Relaxed structures: InP0.875Sb0.125/InP on InP0.875Sb0.125(001)

Each layer is strained to the substrate's lattice, and an alloy is one quasirandom cell.

A superlattice of the two layers (In48P45Sb3), relaxed in r2SCAN:
96
Lattice="8.4358 0 0 0 8.4358 0 0 0 35.2579" pbc="T T T"
In 0.132 4.222 0.679
In 4.084 4.22 0.67
In 0.01 8.432 0.812
In 4.211 8.427 0.8
P 2.114 4.224 2.272
Sb 6.321 4.228 2.254
P 2.116 8.428 2.275
P 6.322 8.428 2.267
In 2.127 2.104 3.724
In 6.309 1.989 3.833
In 2.112 6.331 3.752
In 6.324 6.45 3.865
P 0.025 2.089 5.189
P 4.193 2.089 5.259
P 0.026 6.345 5.26
P 4.193 6.346 5.272
In 0.018 0.035 6.682
In 4.202 0.003 6.739
In 0.002 4.181 6.653
In 4.221 4.214 6.709
P 2.084 0.031 8.146
P 6.354 0.029 8.149
P 2.086 4.185 8.145
P 6.356 4.186 8.146
In 1.995 6.341 9.522
In 2.103 2.089 9.644
In 6.459 6.323 9.552
In 6.334 2.109 9.672
P 0.02 2.088 11.125
P 4.198 2.068 11.122
Sb 4.209 6.344 11.139
P 0.028 6.358 11.123
In 0.114 4.221 12.529
In 0.007 0.011 12.648
In 4.073 4.068 12.663
In 4.221 0.124 12.78
P 2.079 0.029 14.176
P 6.363 0.039 14.183
P 2.058 4.192 14.186
Sb 6.35 4.2 14.184
In 2.104 6.337 15.619
In 2.066 2.102 15.676
In 6.323 6.465 15.742
In 6.363 1.991 15.807
P 4.183 2.085 17.145
P 0.028 6.356 17.143
P 4.183 6.358 17.134
P 0.032 2.083 17.222
In 4.177 0.001 18.626
In 0 4.24 18.596
In 4.214 4.223 18.567
In 0.036 8.415 18.657
P 2.115 4.227 20.044
P 6.317 4.226 20.034
P 6.317 8.43 20.045
P 2.115 8.43 20.118
In 2.11 2.129 21.515
In 6.323 2.112 21.488
In 2.115 6.309 21.53
In 6.318 6.326 21.502
P 8.428 2.115 22.95
P 4.223 2.115 22.955
P 4.223 6.322 22.97
P 8.428 6.323 22.955
In 4.218 0.004 24.406
In 8.434 0.002 24.399
In 4.22 4.214 24.413
In 8.432 4.217 24.406
P 2.107 0.002 25.855
P 6.328 0.002 25.854
P 2.106 4.217 25.855
P 6.328 4.216 25.854
In 2.107 2.11 27.308
In 6.328 2.113 27.301
In 2.109 6.326 27.306
In 6.326 6.323 27.298
P 8.43 6.32 28.75
P 4.223 2.116 28.751
P 8.43 2.115 28.755
P 4.223 6.32 28.751
In 4.238 0.001 30.186
In 4.22 4.217 30.215
In 8.434 4.219 30.215
In 8.415 8.434 30.187
P 2.108 0.001 31.589
P 6.327 0 31.666
P 2.109 4.218 31.664
P 6.328 4.217 31.677
In 2.108 2.07 33.068
In 6.329 2.107 33.129
In 6.327 6.328 33.128
In 2.111 6.367 33.065
P 4.19 2.072 34.548
P 0.03 6.362 34.547
P 4.189 6.358 34.542
P 0.03 2.075 34.555
